Relaxed surfaces of SrLuMgGa2FS6 (P312)

Miller indices refer to the conventional cell with roughly a = 6.4 Å, c = 7.8 Å. A slab's termination, or an adsorbate's site, needn't be the most stable one. Unless it was free, the lattice is the bulk crystal's, which may come from another functional.

A (0001) slab (4 F, 8 Ga, 4 Lu, 4 Mg, 24 S and 4 Sr atoms), relaxed in r2SCAN+rVV10:
48
Lattice="6.4248 0 0 0 11.128 0 0 0 30.5566" pbc="T T F"
F 0.529 10.588 7.792
Sr 2.561 9.4 8.158
Ga 0.02 0.059 9.572
S 1.221 1.901 9.741
S 4.209 0.014 9.796
S 4.206 3.714 9.848
S 1.002 5.786 9.825
S 4.289 7.556 9.86
Ga 3.179 5.631 10.027
S 1.014 9.368 10.468
Lu 0.039 3.719 11.19
Mg 3.192 1.888 11.434
Mg 0.029 7.366 11.634
Lu 3.369 9.367 11.69
S 5.403 1.817 12.79
S 2.118 3.664 13.014
S 5.463 5.476 13.022
S 2.165 7.459 13.07
S 2.335 0.069 13.301
S 5.419 9.115 13.312
Ga 0.1 11.073 13.328
Ga 3.264 5.542 13.381
Sr 6.403 3.454 15.105
F 6.299 0.243 15.261
F 3.338 5.807 15.296
Sr 3.234 9.018 15.451
S 4.219 3.551 17.244
Ga 3.112 5.509 17.228
Ga 6.374 11.106 17.175
S 0.877 5.633 17.256
S 1.047 1.895 17.487
S 1.094 9.228 17.542
S 4.174 11.04 17.535
S 4.234 7.381 17.766
Mg 3.183 1.802 18.923
Lu 6.268 3.803 18.867
Mg 0.02 7.452 19.122
Lu 3.174 9.283 19.367
S 2.198 3.804 20.089
Ga 0.033 0.067 20.53
S 2.21 0.222 20.732
S 5.348 1.992 20.696
S 5.431 9.278 20.709
S 5.428 5.578 20.761
S 1.992 7.465 20.816
Ga 3.193 5.623 20.984
Sr 0.651 3.835 22.399
F 2.684 5.024 22.764

A (0001) slab (2 F, 4 Ga, 2 Lu, 2 Mg, 12 S and 2 Sr atoms), relaxed in r2SCAN+rVV10 with the first 9 atoms held:
24
Lattice="6.4248 0 0 -3.2124 5.564 0 0 0 28.6152" pbc="T T F"
Ga 0 0 11.395
F 0 0 13.337
Sr 0 3.709 13.337
Ga 0 0 15.278
S 4.206 0.032 15.532
S 1.137 1.905 15.532
S 4.294 3.627 15.532
Mg 3.212 1.855 17.126
Lu 0 3.709 17.126
S 4.241 0.105 8.045
S 1.182 1.838 8.046
S 4.213 3.621 8.045
Ga 6.424 0 8.103
Lu 0 3.709 9.426
Mg 3.212 1.854 9.625
S -1.104 1.936 11.222
S 2.087 3.64 11.223
S -0.983 5.552 11.223
S 5.307 1.73 18.511
S 2.139 3.528 18.933
S -0.969 5.401 18.998
Ga 3.233 5.479 19.193
Sr -0.074 3.027 20.736
F -0.034 0.608 21.016

A (2-1-12) slab (5 F, 10 Ga, 5 Lu, 5 Mg, 30 S and 5 Sr atoms), relaxed in r2SCAN+rVV10 with the first 16 atoms held:
60
Lattice="9.9352 0 0 0 11.128 0 0 0 27.591" pbc="T T F"
S 5.562 11.096 11.618
Ga 5.113 5.564 12.54
Ga 0.216 0 12.601
S 9.702 5.532 13.523
S 9.646 1.937 13.59
S 9.61 9.223 13.632
Sr 6.593 1.855 13.796
Mg 1.626 3.709 13.796
F 6.593 5.564 13.796
Lu 1.626 7.419 13.796
S 3.541 1.937 14.001
S 3.577 9.223 13.959
S 3.484 5.532 14.068
Ga 3.035 0 14.99
Ga 8.074 5.564 15.051
S 7.625 11.096 15.973
S 7.095 1.305 8.54
Ga 4.991 0.434 8.592
S 3.656 5.749 8.577
S 4.198 9.522 8.632
S 3.65 2.153 8.668
S 7.29 5.335 8.839
Lu 5.752 7.393 9.012
Mg 5.313 3.954 9.055
S 7.906 8.976 9.151
F 0.229 5.489 9.745
Ga 7.295 10.825 10.141
Sr 8.942 3.303 10.208
Ga 2.123 5.651 10.168
Sr 8.819 7.158 11.12
S 1.83 11.072 11.087
F 8.684 0.504 11.201
S 1.85 7.609 11.184
Lu 3.585 1.815 11.306
S 1.83 3.71 11.297
Mg 3.725 9.317 11.331
S 5.704 3.604 11.563
S 5.648 7.495 11.581
S 7.483 3.604 16.029
S 7.539 7.495 16.01
Lu 9.602 1.815 16.285
S 1.422 3.71 16.294
Mg 9.462 9.317 16.26
F 4.503 0.504 16.391
S 1.402 7.609 16.407
Sr 4.368 7.158 16.471
S 1.421 11.072 16.504
Sr 4.245 3.303 17.383
Ga 1.128 5.651 17.423
Ga 5.891 10.825 17.45
F 3.023 5.489 17.846
S 5.281 8.976 18.44
Mg 7.874 3.954 18.536
Lu 7.435 7.393 18.579
S 5.897 5.335 18.752
S 9.537 2.153 18.923
Ga 8.196 0.434 18.999
S 9.53 5.749 19.014
S 8.989 9.522 18.959
S 6.092 1.305 19.051

A (2-1-11) slab (4 F, 8 Ga, 4 Lu, 4 Mg, 24 S and 4 Sr atoms), relaxed in r2SCAN+rVV10 with the first 21 atoms held:
48
Lattice="9.9352 0 0 3.7032 9.2193 0 0 0 26.4729" pbc="T T F"
S 8.339 1.259 11.005
S 4.276 7.307 10.954
S 6.297 4.218 11.086
Mg 5.781 1.669 11.379
Lu 3.703 4.742 11.379
S 3.222 2.14 11.672
S 11.045 5.166 11.803
S 8.911 8.362 11.753
Ga 12.97 8.768 12.1
F 0.813 0.55 12.858
Sr 6.593 6.696 12.858
Ga 2.294 1.551 13.615
S 6.354 1.995 13.912
S 4.184 5.166 13.963
S 12.077 8.126 14.043
Mg 11.561 5.576 14.336
Lu 9.484 8.649 14.336
S 9.003 6.048 14.629
S 10.988 3.05 14.71
S 6.89 9.074 14.761
Ga 5.113 3.456 15.058
S 5.944 5.543 7.685
S 0.292 0.076 7.751
S 8.779 3.301 8.114
Ga 4.893 3.689 8.344
Lu 7.902 0.809 8.459
Mg 3.606 7.045 8.531
S 5.313 1.575 8.699
S 11.019 7.468 8.676
S 2.899 4.485 8.844
Ga 7.472 4.708 9.145
Sr 1.09 2.205 9.572
F 8.453 6.079 9.968
Ga 10.148 6.842 10.593
Sr 8.757 1.328 15.755
F 6.331 4.993 15.984
Ga 8.2 5.336 16.588
Sr 4.774 6.894 16.783
S 6.317 0.089 16.887
S 4.17 2.937 17.015
S 11.777 5.917 17.018
Mg 3.762 0.385 17.141
Lu 1.531 3.204 17.225
S 1.276 0.608 17.597
S 8.877 3.531 17.639
Ga 10.179 7.34 17.95
S 7.78 7.021 18.031
F 10.665 7.452 19.633

A (10-13) slab (5 F, 10 Ga, 5 Lu, 5 Mg, 30 S and 5 Sr atoms), relaxed in r2SCAN+rVV10 with the first 26 atoms held:
60
Lattice="6.4248 0 0 3.2124 18.3318 0 0 0 28.7145" pbc="T T F"
Lu 3.212 1.444 11.917
S 4.206 15.768 11.986
F 3.212 9.766 12.3
S 2.218 3.821 12.588
Mg 3.212 18.087 12.684
Ga 6.425 3.897 12.833
S 7.507 13.976 12.8
Sr 6.425 8.077 13.067
S 5.343 2.028 13.402
S 4.349 12.408 13.511
S 2.076 0.46 14.114
Ga 3.212 10.568 14.068
Lu 3.212 14.71 14.217
S 7.419 10.702 14.286
F 6.425 4.699 14.6
S 8.643 17.086 14.889
Mg 6.425 13.021 14.984
S 4.294 8.909 15.1
Ga 6.425 17.162 15.133
Sr 3.212 3.01 15.367
S 5.343 15.293 15.703
S 7.561 7.342 15.812
Ga 6.425 5.502 16.368
S 8.5 13.726 16.414
Lu 6.425 9.643 16.517
S 4.206 5.636 16.586
F 0.524 1.184 7.798
S 4.068 6.201 8.37
Sr 2.605 0.214 8.561
S 1.116 4.168 8.719
Ga 6.397 2.344 9.253
S 4.164 2.447 9.516
Lu 6.372 6.315 9.586
Ga 3.713 7.817 9.889
S 5.565 8.902 10.125
F 5.888 14.265 10.117
Mg 3.092 4.744 10.301
S 0.951 0.895 10.683
Sr 3.893 13.096 10.918
S 7.385 17.389 10.882
S 2.022 7.064 11.043
Ga 6.397 15.474 11.595
S 5.26 5.464 11.738
F 6.096 17.926 16.841
Ga 3.213 11.931 17.073
S 5.39 12.042 17.076
S 1.131 3.821 17.338
Mg 3.217 8.027 17.34
Sr 3.866 17.213 17.353
S 2.14 10.26 17.94
S 4.303 2.192 18.228
S 5.291 8.604 18.676
Lu 3.243 4.776 18.961
Ga 6.426 6.898 19.413
Mg 6.434 3.028 19.498
S 2.182 7.057 19.477
S 0.835 0.531 19.624
Ga 2.655 1.715 19.622
S 5.423 5.161 20.329
S 2.156 3.423 20.904
